Relaxed structures: P63mc InN(10-10) on Pbca PdS2(001)

3 cells of InN(10-10) on 2 of PdS2(001), with [0001] along [100]; the film is strained by +4.7% and −4.2% in the plane and −0.5% along its normal. The learned potential PET-MAD placed the film on the substrate, for up to three pairs of terminations. DFT then relaxed up to 6 Å on each side of the interface, with the rest of the substrate held and the rest of the film rigid, and the same atoms of each slab alone.

The interface (48 In, 48 N, 24 Pd and 48 S atoms), relaxed in r2SCAN+rVV10:
168
Lattice="5.4799 0 0 0 11.1177 0 0 0 57.6" pbc="T T F"
S 3.313 2.149 6.56
S 4.91 4.926 6.56
S 3.313 7.708 6.56
S 4.91 10.484 6.56
Pd 5.473 2.764 7.209
Pd 2.749 5.544 7.206
Pd 5.473 8.323 7.209
Pd 2.749 11.103 7.206
S 0.579 0.596 7.792
S 2.164 3.379 7.792
S 0.579 6.155 7.792
S 2.164 8.937 7.792
S 3.317 0.614 10.302
S 4.904 3.392 10.302
S 3.317 6.173 10.302
S 4.904 8.951 10.302
Pd 0 0 10.909
Pd 2.74 2.779 10.909
Pd 0 5.559 10.909
Pd 2.74 8.338 10.909
S 0.574 2.168 11.526
S 2.166 4.947 11.526
S 0.574 7.726 11.526
S 2.166 10.506 11.526
S 3.314 2.168 14.064
S 4.906 4.947 14.064
S 3.314 7.726 14.064
S 4.906 10.506 14.064
Pd 2.74 0 14.681
Pd 0 2.779 14.681
Pd 2.74 5.559 14.681
Pd 0 8.338 14.681
S 0.574 0.612 15.297
S 2.166 3.391 15.297
S 0.574 6.171 15.297
S 2.166 8.95 15.297
S 3.314 0.612 17.835
S 4.906 3.391 17.835
S 3.314 6.171 17.835
S 4.906 8.95 17.835
Pd 0 0 18.452
Pd 2.74 2.779 18.452
Pd 0 5.559 18.452
Pd 2.74 8.338 18.452
S 0.574 2.168 19.069
S 2.166 4.947 19.069
S 0.574 7.726 19.069
S 2.166 10.506 19.069
S 3.314 2.168 21.606
S 4.906 4.947 21.606
S 3.314 7.726 21.606
S 4.906 10.506 21.606
Pd 0 2.782 22.217
Pd 2.733 5.559 22.22
Pd 5.478 8.336 22.239
Pd 2.742 11.115 22.218
S 0.578 0.62 22.829
S 2.163 8.953 22.836
S 2.166 3.395 22.85
S 0.568 6.162 22.878
S 3.246 0.759 25.176
S 4.811 8.967 25.167
S 4.867 3.495 25.471
Pd 5.425 0.04 25.658
S 3.212 6.183 25.728
Pd 2.681 8.432 26.017
Pd 2.776 2.833 26.229
Pd 0.03 5.655 26.252
S 2.107 10.62 26.341
S 0.536 2.126 26.476
S 0.494 7.964 26.58
S 2.183 4.951 27.09
N 2.729 5.205 28.656
N 2.808 1.538 28.784
In 4.892 1.522 28.808
In 4.947 5.224 28.809
N 2.836 8.904 28.825
In 4.917 8.911 28.842
In 2.249 10.782 29.64
N 0.03 3.398 29.741
N 0.085 10.784 29.677
In 2.178 3.253 29.782
N 0.045 7.033 29.772
In 2.192 7.154 29.752
N 2.765 3.381 31.837
In 4.922 3.366 31.838
N 2.769 7.043 31.824
N 2.774 10.777 31.793
In 4.933 10.775 31.775
In 4.926 7.064 31.852
N 0.035 1.505 32.756
In 2.2 1.489 32.779
N 0.028 5.211 32.779
In 2.181 5.218 32.801
N 0.038 8.93 32.759
In 2.205 8.936 32.77
In 4.932 1.508 34.849
In 4.932 5.214 34.849
In 4.932 8.92 34.849
N 2.773 1.511 34.86
N 2.773 5.217 34.86
N 2.773 8.922 34.86
N 0.032 3.362 35.818
In 2.191 3.362 35.83
N 0.032 7.068 35.818
In 2.191 7.068 35.83
N 0.032 10.774 35.818
In 2.191 10.774 35.83
N 2.773 3.364 37.91
In 4.932 3.361 37.899
N 2.773 7.07 37.91
In 4.932 7.067 37.899
N 2.773 10.775 37.91
In 4.932 10.773 37.899
N 0.032 1.51 38.868
In 2.191 1.509 38.881
N 0.032 5.215 38.868
In 2.191 5.215 38.881
N 0.032 8.921 38.868
In 2.191 8.921 38.881
In 4.932 1.508 40.949
In 4.932 5.214 40.949
In 4.932 8.92 40.949
N 2.773 1.511 40.961
N 2.773 5.217 40.961
N 2.773 8.922 40.961
N 0.032 3.362 41.919
In 2.191 3.362 41.931
N 0.032 7.068 41.919
In 2.191 7.068 41.931
N 0.032 10.774 41.919
In 2.191 10.774 41.931
N 2.773 3.364 44.011
In 4.932 3.361 44
N 2.773 7.07 44.011
In 4.932 7.067 44
N 2.773 10.775 44.011
In 4.932 10.773 44
N 0.032 1.51 44.969
In 2.191 1.509 44.982
N 0.032 5.215 44.969
In 2.191 5.215 44.982
N 0.032 8.921 44.969
In 2.191 8.921 44.982
N 2.782 1.508 47.063
In 4.946 1.506 47.058
N 2.782 5.213 47.063
In 4.946 5.212 47.058
N 2.782 8.919 47.063
In 4.946 8.918 47.058
N 0.028 3.36 48.014
In 2.18 3.36 47.973
N 0.028 7.066 48.014
In 2.18 7.066 47.973
N 0.028 10.772 48.014
In 2.18 10.772 47.973
N 2.804 3.358 50.097
N 2.804 7.064 50.097
N 2.804 10.77 50.097
In 4.955 3.358 50.159
In 4.955 7.064 50.159
In 4.955 10.77 50.159
In 2.056 1.505 50.806
In 2.056 5.211 50.806
In 2.056 8.917 50.806
N 0.022 1.504 51.036
N 0.022 5.21 51.036
N 0.022 8.916 51.036

The strained slab of P63mc InN(10-10) alone (48 In and 48 N atoms), relaxed in r2SCAN+rVV10:
96
Lattice="5.4799 0 0 0 11.1177 0 0 0 35.84" pbc="T T F"
N 2.737 1.496 6.808
N 2.737 5.202 6.808
N 2.737 8.908 6.808
In 4.78 1.496 7.01
In 4.78 5.202 7.01
In 4.78 8.908 7.01
N 0.044 3.349 7.74
In 2.193 3.349 7.678
N 0.044 7.055 7.74
In 2.193 7.055 7.678
N 0.044 10.761 7.741
In 2.194 10.761 7.678
N 2.748 3.35 9.826
N 2.748 7.057 9.826
N 2.748 10.762 9.826
In 4.9 3.35 9.853
In 4.9 7.056 9.853
In 4.9 10.762 9.854
N 0.022 1.497 10.774
In 2.187 1.498 10.774
N 0.022 5.203 10.774
In 2.187 5.204 10.774
N 0.022 8.909 10.774
In 2.187 8.909 10.774
N 2.754 1.5 12.865
In 4.913 1.498 12.854
N 2.754 5.206 12.865
In 4.913 5.204 12.854
N 2.754 8.912 12.865
In 4.913 8.909 12.854
N 0.013 3.352 13.823
In 2.172 3.352 13.836
N 0.013 7.058 13.823
In 2.172 7.058 13.836
N 0.013 10.764 13.823
In 2.172 10.764 13.836
N 2.754 3.353 15.916
In 4.913 3.35 15.904
N 2.754 7.059 15.916
In 4.913 7.056 15.904
N 2.754 10.765 15.916
In 4.913 10.762 15.904
N 0.013 1.499 16.873
In 2.172 1.499 16.886
N 0.013 5.205 16.873
In 2.172 5.205 16.886
N 0.013 8.911 16.873
In 2.172 8.911 16.886
N 2.754 1.5 18.966
In 4.913 1.498 18.955
N 2.754 5.206 18.966
In 4.913 5.204 18.955
N 2.754 8.912 18.966
In 4.913 8.909 18.955
N 0.013 3.352 19.924
In 2.172 3.352 19.936
N 0.013 7.058 19.924
In 2.172 7.058 19.936
N 0.013 10.764 19.924
In 2.172 10.764 19.936
N 2.754 3.353 22.017
In 4.913 3.35 22.005
N 2.754 7.059 22.017
In 4.913 7.056 22.005
N 2.754 10.765 22.017
In 4.913 10.762 22.005
N 0.013 1.499 22.974
In 2.172 1.499 22.987
N 0.013 5.205 22.974
In 2.172 5.205 22.987
N 0.013 8.911 22.974
In 2.172 8.911 22.987
N 2.763 1.497 25.069
In 4.926 1.496 25.064
N 2.763 5.203 25.069
In 4.926 5.202 25.064
N 2.763 8.909 25.069
In 4.926 8.908 25.064
In 2.16 3.35 25.979
N 0.009 3.35 26.019
N 0.009 7.056 26.019
In 2.16 7.056 25.979
N 0.009 10.762 26.019
In 2.16 10.762 25.979
N 2.785 3.348 28.103
N 2.785 7.054 28.103
N 2.785 10.76 28.103
In 4.935 3.348 28.164
In 4.935 7.053 28.164
In 4.935 10.759 28.164
In 2.036 1.495 28.811
In 2.036 5.201 28.811
In 2.036 8.907 28.811
N 0.003 1.494 29.041
N 0.003 5.2 29.041
N 0.003 8.906 29.041
